Relaxed structures from a DFT study of Mn at the coincidence interface of Ru(0001) with β-Si3N4(0001)

They can include metastable forms and reference structures, such as a clean host or a free molecule. Learned potentials proposed many of the starting structures, and made any amorphous part.

A periodic cell (MnRu95, net moment 1.7 μB), relaxed in r2SCAN:
96
Lattice="10.8164 0 0 -5.4082 9.3673 0 0 0 12.787" pbc="T T T"
Mn -0.002 1.561 1.064
Ru 2.706 1.564 1.064
Ru 5.406 1.56 1.064
Ru 8.106 1.564 1.064
Ru -1.359 3.904 1.064
Ru 1.356 3.904 1.064
Ru 4.053 3.901 1.064
Ru 6.76 3.901 1.064
Ru -2.705 6.245 1.064
Ru -0.002 6.243 1.064
Ru 2.701 6.245 1.064
Ru 5.407 6.247 1.064
Ru -4.059 8.581 1.064
Ru -1.355 8.587 1.064
Ru 1.351 8.586 1.064
Ru 4.055 8.581 1.064
Ru 1.347 0.782 3.202
Ru 4.055 0.781 3.196
Ru 6.758 0.781 3.196
Ru 9.465 0.782 3.202
Ru -0.002 3.119 3.201
Ru 2.7 3.122 3.192
Ru 5.406 3.122 3.196
Ru 8.112 3.121 3.192
Ru -1.355 5.465 3.196
Ru 1.35 5.464 3.196
Ru 4.054 5.464 3.196
Ru 6.758 5.465 3.196
Ru -2.706 7.805 3.196
Ru -0.003 7.806 3.196
Ru 2.702 7.805 3.196
Ru 5.406 7.808 3.192
Ru -0.002 1.561 5.322
Ru 2.703 1.562 5.328
Ru 5.406 1.561 5.327
Ru 8.109 1.562 5.329
Ru -1.355 3.902 5.328
Ru 1.351 3.902 5.328
Ru 4.053 3.901 5.325
Ru 6.76 3.902 5.325
Ru -2.707 6.244 5.327
Ru -0.002 6.244 5.326
Ru 2.702 6.244 5.327
Ru 5.406 6.246 5.325
Ru -4.059 8.585 5.328
Ru -1.355 8.586 5.326
Ru 1.35 8.586 5.326
Ru 4.055 8.585 5.328
Ru 1.349 0.781 7.458
Ru 4.055 0.78 7.458
Ru 6.757 0.78 7.458
Ru 9.463 0.781 7.458
Ru -0.002 3.121 7.458
Ru 2.7 3.122 7.458
Ru 5.406 3.123 7.458
Ru 8.111 3.122 7.457
Ru -1.355 5.465 7.458
Ru 1.35 5.465 7.458
Ru 4.054 5.464 7.458
Ru 6.758 5.464 7.458
Ru -2.706 7.805 7.458
Ru -0.003 7.806 7.458
Ru 2.701 7.806 7.458
Ru 5.406 7.807 7.458
Ru -0.002 1.561 9.593
Ru 2.703 1.562 9.587
Ru 5.406 1.561 9.588
Ru 8.11 1.562 9.588
Ru -1.355 3.902 9.588
Ru 1.351 3.902 9.588
Ru 4.053 3.901 9.59
Ru 6.76 3.902 9.591
Ru -2.707 6.244 9.588
Ru -0.002 6.244 9.589
Ru 2.703 6.244 9.588
Ru 5.406 6.246 9.59
Ru -4.059 8.585 9.587
Ru -1.354 8.586 9.589
Ru 1.35 8.586 9.589
Ru 4.054 8.585 9.588
Ru 1.347 0.782 11.713
Ru 4.055 0.781 11.719
Ru 6.758 0.781 11.719
Ru 9.465 0.782 11.714
Ru -0.002 3.119 11.714
Ru 2.7 3.121 11.723
Ru 5.406 3.122 11.719
Ru 8.112 3.121 11.723
Ru -1.355 5.465 11.719
Ru 1.351 5.464 11.719
Ru 4.054 5.464 11.719
Ru 6.758 5.465 11.719
Ru -2.706 7.805 11.719
Ru -0.002 7.806 11.72
Ru 2.702 7.805 11.719
Ru 5.406 7.808 11.723

A periodic cell (MnRu96), relaxed in r2SCAN:
97
Lattice="10.8164 0 0 -5.4082 9.3673 0 0 0 12.787" pbc="T T T"
Mn 0.416 0.622 0.007
Ru 2.714 1.53 1.083
Ru 5.424 1.53 1.088
Ru 8.109 1.525 1.088
Ru -1.339 3.948 1.06
Ru 1.395 3.888 1.077
Ru 4.078 3.864 1.072
Ru 6.795 3.874 1.071
Ru -2.646 6.207 1.078
Ru 0.033 6.211 1.071
Ru 2.741 6.226 1.072
Ru 5.441 6.195 1.09
Ru 4.053 8.523 1.089
Ru -1.33 8.552 1.079
Ru 1.406 8.563 1.075
Ru -3.962 8.397 1.194
Ru -0.188 1.819 1.5
Ru 1.395 0.746 3.245
Ru 4.075 0.756 3.199
Ru 6.782 0.758 3.213
Ru 2.737 3.099 3.204
Ru 5.447 3.103 3.193
Ru 8.149 3.107 3.221
Ru 4.088 5.435 3.206
Ru 6.802 5.431 3.21
Ru -1.319 5.454 3.231
Ru 1.402 5.457 3.218
Ru 0.043 7.786 3.203
Ru 2.749 7.785 3.221
Ru 5.432 7.767 3.232
Ru 9.423 0.707 3.304
Ru -2.636 7.773 3.261
Ru 0.071 3.252 3.382
Ru 2.75 1.542 5.338
Ru 5.449 1.545 5.325
Ru 4.109 3.884 5.33
Ru 6.804 3.881 5.339
Ru -2.662 6.214 5.345
Ru 0.046 6.231 5.346
Ru 2.749 6.227 5.343
Ru 5.452 6.21 5.336
Ru -4.015 8.56 5.34
Ru -1.299 8.567 5.332
Ru 1.393 8.562 5.336
Ru 0.039 1.541 5.351
Ru 8.134 1.548 5.354
Ru -1.336 3.902 5.375
Ru 1.429 3.909 5.379
Ru 4.098 8.55 5.366
Ru 4.135 0.743 7.428
Ru 2.758 3.14 7.425
Ru 5.444 7.773 7.439
Ru 1.403 0.755 7.454
Ru 6.801 0.751 7.46
Ru 9.509 0.753 7.465
Ru 0.048 3.103 7.468
Ru 5.462 3.106 7.458
Ru 8.157 3.109 7.472
Ru -1.3 5.441 7.478
Ru 1.398 5.449 7.474
Ru 4.106 5.444 7.463
Ru 6.807 5.438 7.468
Ru -2.64 7.767 7.451
Ru 0.046 7.782 7.464
Ru 2.74 7.776 7.468
Ru 2.871 1.637 9.423
Ru 8.137 1.554 9.543
Ru -4.013 8.464 9.502
Ru 0.037 1.531 9.56
Ru 5.47 1.535 9.572
Ru -1.295 3.857 9.606
Ru 1.402 3.869 9.601
Ru 4.112 3.893 9.586
Ru 6.81 3.879 9.601
Ru -2.646 6.202 9.591
Ru 0.05 6.217 9.61
Ru 2.751 6.207 9.599
Ru 5.454 6.223 9.584
Ru 4.099 8.537 9.573
Ru -1.296 8.56 9.584
Ru 1.391 8.555 9.594
Ru 1.759 0.697 11.305
Ru 9.339 0.716 11.609
Ru 4.177 0.764 11.745
Ru 6.785 0.762 11.727
Ru 0.055 3.065 11.721
Ru 2.758 3.1 11.727
Ru 5.45 3.084 11.732
Ru 8.159 3.074 11.725
Ru -1.3 5.412 11.717
Ru 1.394 5.413 11.732
Ru 4.109 5.438 11.732
Ru 6.8 5.449 11.729
Ru -2.647 7.735 11.717
Ru 5.444 7.72 11.716
Ru 0.046 7.771 11.733
Ru 2.732 7.759 11.714

A periodic cell (Ru96), relaxed in r2SCAN:
96
Lattice="10.8164 0 0 -5.4082 9.3673 0 0 0 12.787" pbc="T T T"
Ru 0.044 1.535 1.075
Ru 2.748 1.535 1.074
Ru 5.452 1.535 1.075
Ru 8.156 1.535 1.074
Ru -1.308 3.877 1.074
Ru 1.396 3.877 1.074
Ru 4.1 3.877 1.074
Ru 6.804 3.877 1.074
Ru -2.66 6.219 1.074
Ru 0.044 6.219 1.074
Ru 2.748 6.219 1.074
Ru 5.452 6.219 1.074
Ru -4.012 8.561 1.074
Ru -1.308 8.561 1.074
Ru 1.396 8.561 1.074
Ru 4.1 8.561 1.074
Ru 1.395 0.755 3.205
Ru 4.1 0.755 3.205
Ru 6.804 0.755 3.205
Ru 9.508 0.755 3.205
Ru 0.043 3.097 3.205
Ru 2.747 3.097 3.205
Ru 5.452 3.097 3.205
Ru 8.156 3.097 3.205
Ru -1.309 5.439 3.205
Ru 1.395 5.439 3.205
Ru 4.099 5.439 3.205
Ru 6.804 5.439 3.205
Ru -2.661 7.781 3.205
Ru 0.043 7.781 3.205
Ru 2.747 7.781 3.205
Ru 5.452 7.781 3.205
Ru 0.044 1.535 5.337
Ru 2.748 1.535 5.337
Ru 5.452 1.535 5.337
Ru 8.156 1.535 5.337
Ru -1.308 3.877 5.337
Ru 1.396 3.877 5.337
Ru 4.1 3.877 5.337
Ru 6.804 3.877 5.337
Ru -2.66 6.219 5.337
Ru 0.044 6.219 5.337
Ru 2.748 6.219 5.337
Ru 5.452 6.219 5.337
Ru -4.013 8.561 5.337
Ru -1.308 8.56 5.337
Ru 1.396 8.56 5.337
Ru 4.1 8.561 5.337
Ru 1.395 0.755 7.468
Ru 4.1 0.755 7.468
Ru 6.804 0.755 7.468
Ru 9.508 0.755 7.468
Ru 0.043 3.097 7.468
Ru 2.747 3.097 7.468
Ru 5.452 3.097 7.468
Ru 8.156 3.097 7.468
Ru -1.309 5.439 7.468
Ru 1.395 5.439 7.468
Ru 4.1 5.439 7.468
Ru 6.804 5.439 7.468
Ru -2.661 7.78 7.468
Ru 0.043 7.78 7.468
Ru 2.747 7.78 7.468
Ru 5.452 7.781 7.468
Ru 0.044 1.535 9.599
Ru 2.748 1.535 9.599
Ru 5.452 1.535 9.599
Ru 8.156 1.535 9.599
Ru -1.308 3.877 9.599
Ru 1.396 3.877 9.599
Ru 4.1 3.877 9.599
Ru 6.804 3.877 9.599
Ru -2.66 6.219 9.599
Ru 0.044 6.219 9.599
Ru 2.748 6.219 9.599
Ru 5.452 6.219 9.599
Ru -4.013 8.561 9.599
Ru -1.308 8.561 9.599
Ru 1.396 8.561 9.599
Ru 4.1 8.561 9.599
Ru 1.396 0.755 11.73
Ru 4.1 0.755 11.73
Ru 6.804 0.755 11.73
Ru 9.508 0.755 11.73
Ru 0.043 3.097 11.73
Ru 2.747 3.097 11.73
Ru 5.452 3.097 11.73
Ru 8.156 3.097 11.73
Ru -1.309 5.439 11.73
Ru 1.395 5.439 11.73
Ru 4.1 5.439 11.73
Ru 6.804 5.439 11.73
Ru -2.661 7.781 11.73
Ru 0.043 7.781 11.73
Ru 2.748 7.781 11.73
Ru 5.452 7.781 11.73

A periodic cell (MnN96Ru149Si72, net moment 2.6 μB), relaxed in r2SCAN with the first 67 atoms held:
318
Lattice="13.5215 0 0 -6.7608 11.71 0 0 0 24.551" pbc="T T T"
Ru 2.24 0.791 0.638
Ru 4.955 5.45 0.638
Ru -3.128 5.488 0.618
Ru -0.438 5.472 0.638
Ru 6.314 7.772 0.618
Ru -3.189 10.163 0.618
Ru 4.944 0.763 0.735
Ru -0.457 0.888 0.662
Ru -1.814 3.144 0.735
Ru 6.22 3.066 0.662
Ru 9.002 3.11 0.68
Ru 7.588 5.405 0.707
Ru -1.715 7.775 0.707
Ru 0.995 7.759 0.662
Ru 3.627 7.806 0.735
Ru -0.434 10.147 0.68
Ru -5.877 10.243 0.707
Ru 4.95 10.166 0.68
Ru 7.614 0.785 0.839
Ru 10.392 0.82 0.839
Ru 3.578 3.05 0.823
Ru 0.849 3.183 0.823
Ru 2.329 5.48 0.823
Ru -4.508 7.808 0.788
Ru 2.273 10.108 0.839
N 11.282 1.07 21.818
N 2.063 1.39 21.819
N 6.953 1.432 21.818
N 4.525 4.998 21.819
N 0.169 5.326 21.819
N 8.827 5.316 21.804
N -2.257 8.893 21.804
N 2.044 9.211 21.818
N 6.948 9.215 21.804
Si 9.543 3.704 21.879
Si -1.563 5.524 21.944
Si 5.563 6.399 21.944
Si 5.194 9.401 21.879
Si -1.219 10.318 21.879
Si -4.003 11.5 21.944
N 4.497 0.027 22.009
Si 5.221 1.648 21.953
Si -1.186 2.462 21.953
N -2.228 3.9 22.009
Si 2.723 7.603 21.953
N 4.488 7.787 22.009
N 9.013 0.001 23.216
Si 10.805 0.17 23.215
Si 7.971 1.469 23.215
N 8.974 2.833 23.203
N 2.252 3.904 23.213
Si 8.375 6.158 23.232
N -4.508 7.808 23.184
Si -2.761 8.08 23.232
Si 7.904 9.185 23.232
Si 1.502 10.075 23.215
N -0.181 10.261 23.203
N 4.724 10.329 23.203
Si 1.597 2.174 23.281
Si 4.079 4.202 23.281
Si 1.082 5.337 23.281
N -0.166 2.264 23.372
N 4.882 2.631 23.372
N -2.109 6.414 23.38
N 6.606 6.427 23.38
N 2.041 6.818 23.372
N -4.501 10.583 23.38
Ru 10.341 3.922 2.738
Ru 4.985 8.603 2.737
Ru -1.804 10.902 2.738
Ru 0.917 1.542 2.777
Ru 3.594 1.507 2.805
Ru 6.29 1.57 2.788
Ru 11.735 1.579 2.788
Ru -0.494 3.943 2.805
Ru 2.253 3.905 2.826
Ru 4.968 3.929 2.778
Ru 7.65 3.891 2.763
Ru -1.824 6.234 2.847
Ru 0.877 6.246 2.778
Ru 9.012 6.204 2.757
Ru 3.66 6.265 2.807
Ru 6.31 6.27 2.846
Ru -3.116 8.609 2.758
Ru -0.431 8.588 2.764
Ru 2.259 8.568 2.787
Ru 7.626 8.614 2.757
Ru -4.487 10.92 2.846
Ru 6.301 10.949 2.764
Ru 8.994 1.583 2.864
Ru 0.895 10.903 2.863
Ru 3.634 10.941 2.863
Ru 2.248 0.781 4.924
Ru 4.961 0.772 4.935
Ru 7.646 0.78 4.933
Ru 10.37 0.796 4.932
Ru 13.066 0.784 4.926
Ru 0.887 3.118 4.926
Ru 3.615 3.118 4.928
Ru 6.31 3.122 4.926
Ru 9.015 3.145 4.922
Ru 11.706 3.124 4.937
Ru -0.452 5.471 4.924
Ru 2.252 5.479 4.927
Ru 4.961 5.464 4.926
Ru 7.665 5.458 4.907
Ru 10.355 5.455 4.922
Ru -4.509 7.808 4.905
Ru -1.801 7.817 4.905
Ru 0.901 7.809 4.925
Ru 3.61 7.819 4.935
Ru 6.303 7.821 4.921
Ru -3.143 10.147 4.921
Ru -0.471 10.143 4.922
Ru 2.261 10.138 4.932
Ru 4.973 10.137 4.922
Ru 7.65 10.15 4.906
Ru 9.019 6.266 7.047
Ru -3.17 8.586 7.046
Ru 7.675 8.579 7.047
Ru 0.901 1.565 7.083
Ru 3.611 1.579 7.089
Ru 6.316 1.586 7.096
Ru 9.021 1.567 7.089
Ru 11.738 1.552 7.096
Ru -0.441 3.896 7.089
Ru 2.254 3.907 7.076
Ru 4.958 3.903 7.082
Ru 7.671 3.903 7.067
Ru 10.376 3.89 7.072
Ru 3.592 6.246 7.088
Ru 6.317 6.244 7.088
Ru -1.799 6.255 7.086
Ru 0.904 6.25 7.083
Ru -0.451 8.6 7.066
Ru 2.234 8.584 7.095
Ru 4.943 8.592 7.073
Ru -4.512 10.932 7.087
Ru -1.794 10.947 7.072
Ru 0.897 10.936 7.085
Ru 3.606 10.928 7.088
Ru 6.303 10.929 7.065
Ru 10.348 5.472 9.148
Ru 6.323 7.822 9.148
Ru -3.15 10.133 9.148
Ru -0.429 0.747 9.246
Ru 2.248 0.814 9.169
Ru 7.666 0.797 9.217
Ru 10.375 0.774 9.217
Ru 4.968 0.854 9.213
Ru -1.748 3.082 9.214
Ru 0.928 3.108 9.243
Ru 9.019 3.117 9.212
Ru 3.608 3.157 9.243
Ru 6.33 3.162 9.244
Ru 4.934 5.449 9.169
Ru -0.423 5.457 9.171
Ru 2.224 5.454 9.241
Ru 7.727 5.458 9.156
Ru -4.508 7.81 9.235
Ru 0.861 7.81 9.244
Ru 3.538 7.784 9.212
Ru -1.828 7.869 9.154
Ru 2.24 10.148 9.217
Ru 7.621 10.1 9.155
Ru -0.448 10.159 9.21
Ru 4.949 10.152 9.211
Ru -1.846 6.282 11.111
Ru 6.364 6.272 11.112
Ru -4.514 10.879 11.11
Ru 10.505 3.918 11.223
Ru 4.897 8.467 11.224
Ru -1.877 11.043 11.223
Ru 11.728 1.423 11.287
Ru 9.038 1.509 11.269
Ru 6.428 1.645 11.287
Ru 4.978 3.992 11.349
Ru 7.677 4.008 11.332
Ru 0.82 6.226 11.349
Ru 9.039 6.192 11.309
Ru -3.115 8.64 11.311
Ru -0.545 8.558 11.324
Ru 7.599 8.598 11.311
Ru 2.129 8.653 11.288
Ru 3.547 10.942 11.266
Ru 6.392 10.869 11.328
Ru 0.935 10.979 11.266
Ru 0.969 1.506 11.35
Ru 3.575 1.646 11.354
Ru -0.357 3.901 11.357
Ru 3.548 6.18 11.352
Mn 2.254 3.906 11.542
N 2.095 1.392 13.226
N 4.509 5.022 13.227
N 0.156 5.297 13.225
N 8.665 5.286 13.225
N -2.155 8.768 13.228
N 7.005 9.369 13.226
N 11.311 1.211 13.321
N 6.818 1.386 13.32
Si 5.107 1.553 13.328
Si -1.21 2.609 13.326
Si 9.377 3.724 13.307
Si -1.577 5.588 13.282
Si 5.625 6.378 13.281
Si 2.861 7.551 13.328
N 2.155 9.118 13.322
Si 5.297 9.533 13.308
Si -1.156 10.163 13.309
Si -4.051 11.456 13.282
N 11.142 3.977 13.356
N 4.632 7.878 13.355
N -2.255 11.567 13.357
N 2.254 3.904 14.501
N 9.014 0.001 14.551
Si 10.765 0.256 14.626
Si 7.917 1.39 14.626
Si 1.565 2.293 14.622
Si 3.994 4.113 14.622
Si 1.201 5.306 14.622
Si 8.277 6.206 14.639
N 9.013 7.806 14.578
Si -2.755 7.97 14.64
Si 7.995 9.245 14.64
Si 1.598 10.067 14.626
N -0.178 2.52 14.726
N 4.668 2.49 14.727
N 8.934 2.831 14.706
N -2.043 6.39 14.744
N 6.554 6.381 14.744
N 2.269 6.702 14.726
N -0.158 10.226 14.706
N 4.744 10.364 14.705
N -4.513 10.65 14.744
N 4.517 0.002 16.112
N 11.268 1.056 16.114
N 2.022 1.433 16.099
N 6.972 1.424 16.114
Si 5.222 1.622 16.143
Si -1.208 2.474 16.143
Si 9.497 3.712 16.116
N 11.263 3.894 16.111
N 4.508 4.94 16.099
N 0.228 5.339 16.099
N 8.781 5.329 16.09
Si -1.535 5.508 16.143
Si 5.536 6.382 16.143
Si 2.744 7.616 16.143
N 4.5 7.816 16.111
N -2.246 8.845 16.091
N 2.04 9.231 16.114
N 6.984 9.248 16.091
Si 5.225 9.437 16.116
Si -1.203 10.273 16.117
Si -4.004 11.531 16.144
N 9.014 0.001 17.53
Si 10.771 0.195 17.538
Si 7.967 1.426 17.538
Si 1.537 2.288 17.54
N 2.253 3.904 17.518
Si 4.01 4.092 17.54
Si 1.211 5.332 17.54
Si 8.296 6.192 17.528
N -4.508 7.807 17.519
Si -2.75 7.994 17.529
Si 7.973 9.237 17.528
Si 1.542 10.092 17.538
N -0.221 2.46 17.581
N 4.741 2.484 17.582
N 8.995 2.867 17.553
N -2.015 6.381 17.578
N 6.532 6.362 17.577
N 2.239 6.769 17.582
N -0.22 10.262 17.554
N 4.744 10.293 17.553
N -4.519 10.679 17.578
N 4.504 0.003 19.029
N 11.286 1.036 18.981
N 2.016 1.423 18.983
N 6.981 1.451 18.981
Si 5.22 1.62 19.027
Si -1.209 2.476 19.026
Si 9.512 3.715 18.989
N -2.252 3.905 19.029
N 4.519 4.94 18.983
N 0.222 5.349 18.983
N 8.775 5.326 18.967
Si -1.538 5.52 19.023
Si 5.548 6.379 19.022
Si 2.747 7.616 19.027
N 4.506 7.805 19.029
N -2.24 8.842 18.967
N 2.013 9.225 18.981
N 6.983 9.255 18.967
Si 5.22 9.422 18.989
Si -1.213 10.285 18.989
Si -4.012 11.523 19.023
N 9.013 0.001 20.439
Si 10.776 0.181 20.408
Si 7.976 1.437 20.408
Si 1.538 2.287 20.419
N 9.018 2.867 20.419
N 2.252 3.904 20.441
Si 4.011 4.095 20.419
Si 1.209 5.332 20.419
Si 8.296 6.195 20.397
N -4.508 7.808 20.417
Si -2.753 7.993 20.397
Si 7.975 9.235 20.397
Si 1.527 10.094 20.408
N -0.232 10.281 20.419
N 4.733 10.274 20.419
N -0.217 2.463 20.47
N 4.736 2.486 20.47
N -2.03 6.382 20.466
N 6.54 6.374 20.466
N 2.239 6.764 20.47
N -4.513 10.667 20.466

A periodic cell (MnN96Ru149Si72, net moment 2.4 μB), relaxed in r2SCAN with the first 67 atoms held:
318
Lattice="13.5215 0 0 -6.7608 11.71 0 0 0 24.551" pbc="T T T"
Ru 2.24 0.791 0.638
Ru 4.955 5.45 0.638
Ru -3.128 5.488 0.618
Ru -0.438 5.472 0.638
Ru 6.314 7.772 0.618
Ru -3.189 10.163 0.618
Ru 4.944 0.763 0.735
Ru -0.457 0.888 0.662
Ru -1.814 3.144 0.735
Ru 6.22 3.066 0.662
Ru 9.002 3.11 0.68
Ru 7.588 5.405 0.707
Ru -1.715 7.775 0.707
Ru 0.995 7.759 0.662
Ru 3.627 7.806 0.735
Ru -0.434 10.147 0.68
Ru -5.877 10.243 0.707
Ru 4.95 10.166 0.68
Ru 7.614 0.785 0.839
Ru 10.392 0.82 0.839
Ru 3.578 3.05 0.823
Ru 0.849 3.183 0.823
Ru 2.329 5.48 0.823
Ru -4.508 7.808 0.788
Ru 2.273 10.108 0.839
N 11.282 1.07 21.818
N 2.063 1.39 21.819
N 6.953 1.432 21.818
N 4.525 4.998 21.819
N 0.169 5.326 21.819
N 8.827 5.316 21.804
N -2.257 8.893 21.804
N 2.044 9.211 21.818
N 6.948 9.215 21.804
Si 9.543 3.704 21.879
Si -1.563 5.524 21.944
Si 5.563 6.399 21.944
Si 5.194 9.401 21.879
Si -1.219 10.318 21.879
Si -4.003 11.5 21.944
N 4.497 0.027 22.009
Si 5.221 1.648 21.953
Si -1.186 2.462 21.953
N -2.228 3.9 22.009
Si 2.723 7.603 21.953
N 4.488 7.787 22.009
N 9.013 0.001 23.216
Si 10.805 0.17 23.215
Si 7.971 1.469 23.215
N 8.974 2.833 23.203
N 2.252 3.904 23.213
Si 8.375 6.158 23.232
N -4.508 7.808 23.184
Si -2.761 8.08 23.232
Si 7.904 9.185 23.232
Si 1.502 10.075 23.215
N -0.181 10.261 23.203
N 4.724 10.329 23.203
Si 1.597 2.174 23.281
Si 4.079 4.202 23.281
Si 1.082 5.337 23.281
N -0.166 2.264 23.372
N 4.882 2.631 23.372
N -2.109 6.414 23.38
N 6.606 6.427 23.38
N 2.041 6.818 23.372
N -4.501 10.583 23.38
Ru 10.341 3.92 2.736
Ru 4.987 8.603 2.737
Ru -1.803 10.901 2.738
Ru 0.915 1.543 2.779
Ru 3.597 1.51 2.807
Ru 6.291 1.571 2.788
Ru 11.736 1.579 2.789
Ru -0.493 3.94 2.807
Ru 2.254 3.905 2.819
Ru 4.968 3.927 2.778
Ru 7.652 3.89 2.761
Ru -1.826 6.238 2.843
Ru 0.878 6.247 2.78
Ru 9.012 6.205 2.768
Ru 3.657 6.266 2.809
Ru 6.314 6.273 2.84
Ru -3.114 8.609 2.756
Ru -0.433 8.587 2.765
Ru 2.259 8.569 2.787
Ru 7.626 8.615 2.756
Ru -4.487 10.918 2.844
Ru 6.301 10.948 2.763
Ru 8.995 1.585 2.866
Ru 0.895 10.903 2.864
Ru 3.634 10.941 2.863
Ru -0.453 0.785 4.925
Ru 2.251 0.779 4.909
Ru 4.962 0.774 4.935
Ru 7.647 0.781 4.935
Ru 10.37 0.797 4.934
Ru 0.888 3.119 4.925
Ru 3.617 3.118 4.926
Ru 6.308 3.12 4.924
Ru 9.015 3.145 4.935
Ru 11.71 3.122 4.934
Ru -0.452 5.471 4.909
Ru 2.253 5.48 4.926
Ru 4.96 5.465 4.909
Ru 7.664 5.459 4.904
Ru 10.355 5.457 4.92
Ru -4.508 7.81 4.907
Ru -1.802 7.818 4.917
Ru 0.902 7.808 4.928
Ru 3.61 7.818 4.934
Ru 6.304 7.822 4.93
Ru -3.142 10.149 4.92
Ru -0.471 10.142 4.927
Ru 2.261 10.138 4.934
Ru 4.974 10.137 4.924
Ru 7.65 10.152 4.905
Ru 2.256 3.91 7.045
Ru -3.166 8.591 7.042
Ru 7.675 8.582 7.049
Ru 0.902 1.571 7.091
Ru 3.612 1.586 7.092
Ru 6.316 1.589 7.092
Ru 9.022 1.57 7.097
Ru 11.739 1.555 7.091
Ru -0.434 3.892 7.1
Ru 4.956 3.903 7.09
Ru 7.673 3.904 7.056
Ru 10.377 3.888 7.058
Ru 0.909 6.25 7.09
Ru 3.587 6.245 7.09
Ru -1.796 6.257 7.077
Ru 6.312 6.25 7.068
Ru 9.021 6.264 7.056
Ru -0.454 8.599 7.075
Ru 2.236 8.586 7.09
Ru 4.943 8.593 7.076
Ru -4.511 10.931 7.083
Ru -1.791 10.947 7.074
Ru 0.899 10.937 7.089
Ru 3.605 10.929 7.088
Ru 6.306 10.928 7.067
Ru 7.728 5.452 9.125
Ru 10.339 5.466 9.135
Ru -0.426 0.752 9.246
Ru 2.252 0.809 9.16
Ru 7.665 0.799 9.217
Ru 10.381 0.773 9.212
Ru 4.969 0.859 9.212
Ru -1.743 3.088 9.209
Ru 9.018 3.134 9.223
Ru 6.337 3.171 9.25
Ru -0.424 5.457 9.158
Ru 4.936 5.452 9.153
Ru 0.86 7.809 9.248
Ru 3.54 7.781 9.211
Ru 6.325 7.818 9.151
Ru 9.012 7.788 9.237
Ru -1.837 7.865 9.162
Ru -3.151 10.141 9.15
Ru 2.241 10.15 9.219
Ru 7.626 10.104 9.153
Ru -0.442 10.159 9.214
Ru 4.947 10.157 9.208
Ru 0.906 3.094 9.264
Ru 3.638 3.143 9.263
Ru 2.225 5.489 9.264
Ru -1.846 6.269 11.107
Ru 6.365 6.26 11.095
Ru -4.514 10.886 11.109
Ru 10.503 3.903 11.221
Ru 4.9 8.48 11.22
Ru -1.87 11.047 11.22
Ru 11.725 1.433 11.282
Ru 9.048 1.519 11.262
Ru 6.443 1.658 11.289
Ru 2.261 3.91 11.259
Ru 7.725 4.002 11.342
Ru -0.551 8.558 11.332
Ru 7.591 8.615 11.307
Ru -3.112 8.663 11.312
Ru 2.129 8.661 11.287
Ru 3.551 10.939 11.266
Ru 6.383 10.865 11.322
Ru 0.937 10.987 11.269
Ru 0.975 1.512 11.357
Ru 3.565 1.66 11.38
Ru -0.34 3.9 11.386
Ru 4.973 3.994 11.355
Ru 0.811 6.225 11.353
Ru 3.556 6.168 11.377
Mn 9.03 6.264 11.562
N 2.104 1.387 13.223
N 4.521 5.028 13.222
N 0.15 5.291 13.219
N -2.152 8.77 13.227
N 7.01 9.368 13.229
N 11.31 1.21 13.321
N 6.823 1.387 13.324
Si 5.113 1.55 13.328
Si -1.208 2.604 13.331
Si 9.381 3.709 13.317
N 8.675 5.274 13.261
Si -1.587 5.584 13.279
Si 5.648 6.38 13.277
Si 2.874 7.55 13.327
N 2.163 9.113 13.324
Si 5.302 9.53 13.312
Si -1.148 10.164 13.309
Si -4.043 11.448 13.283
N 11.145 3.967 13.363
N 4.644 7.876 13.356
N -2.248 11.565 13.358
N 2.258 3.903 14.516
Si 10.768 0.253 14.626
Si 7.921 1.385 14.631
Si 1.573 2.293 14.618
Si 3.995 4.115 14.617
Si 1.204 5.3 14.615
N -4.504 7.8 14.576
Si -2.748 7.969 14.64
Si 7.999 9.242 14.642
Si 1.603 10.062 14.627
N 2.256 11.706 14.552
N -0.172 2.514 14.726
N 4.671 2.491 14.724
N 8.94 2.822 14.718
Si 8.282 6.197 14.664
N -2.042 6.388 14.745
N 2.272 6.698 14.722
N -0.154 10.224 14.707
N 4.747 10.363 14.707
N -4.507 10.645 14.746
N 6.56 6.38 14.751
N 4.52 0.001 16.111
N 11.271 1.054 16.114
N 2.026 1.43 16.097
N 6.974 1.421 16.117
Si 5.224 1.622 16.142
Si -1.202 2.47 16.143
Si 9.503 3.705 16.125
N 11.268 3.891 16.114
N 4.512 4.939 16.097
N 0.231 5.339 16.095
N 8.786 5.323 16.108
Si -1.531 5.506 16.143
Si 5.537 6.38 16.145
Si 2.746 7.612 16.141
N 4.502 7.814 16.111
N -2.243 8.843 16.091
N 2.042 9.227 16.115
N 6.987 9.245 16.092
Si 5.227 9.434 16.117
Si -1.199 10.273 16.117
Si -4 11.53 16.144
Si 10.773 0.193 17.538
Si 7.969 1.423 17.541
Si 1.54 2.286 17.538
N 2.255 3.902 17.52
Si 4.011 4.092 17.538
Si 1.213 5.329 17.537
Si 8.297 6.19 17.538
N -4.506 7.806 17.52
Si -2.747 7.992 17.529
Si 7.975 9.236 17.53
Si 1.544 10.089 17.538
N 2.255 11.708 17.53
N -0.218 2.457 17.582
N 4.742 2.483 17.581
N 8.999 2.862 17.56
N -2.013 6.38 17.577
N 6.533 6.361 17.58
N 2.24 6.766 17.581
N -0.218 10.26 17.554
N 4.746 10.291 17.553
N -4.517 10.678 17.578
N 4.505 0.002 19.029
N 11.288 1.035 18.981
N 2.018 1.422 18.983
N 6.981 1.45 18.982
Si 5.221 1.62 19.026
Si -1.207 2.475 19.026
Si 9.514 3.713 18.993
N -2.25 3.904 19.03
N 4.52 4.939 18.983
N 0.224 5.348 18.982
N 8.776 5.324 18.973
Si -1.537 5.519 19.022
Si 5.547 6.378 19.023
Si 2.747 7.614 19.026
N 4.506 7.804 19.029
N -2.239 8.841 18.967
N 2.014 9.223 18.981
N 6.984 9.254 18.968
Si 5.221 9.421 18.989
Si -1.212 10.284 18.989
Si -4.011 11.523 19.023
N 9.014 0 20.439
Si 10.777 0.181 20.408
Si 7.976 1.436 20.409
Si 1.539 2.286 20.418
N 9.018 2.865 20.422
N 2.253 3.904 20.441
Si 4.011 4.094 20.418
Si 1.209 5.331 20.418
Si 8.296 6.196 20.4
N -4.508 7.808 20.418
Si -2.752 7.993 20.397
Si 7.976 9.235 20.398
Si 1.528 10.093 20.408
N -0.231 10.281 20.42
N 4.733 10.274 20.419
N -0.217 2.462 20.471
N 4.736 2.486 20.47
N -2.029 6.382 20.466
N 6.54 6.374 20.467
N 2.24 6.763 20.47
N -4.512 10.666 20.467
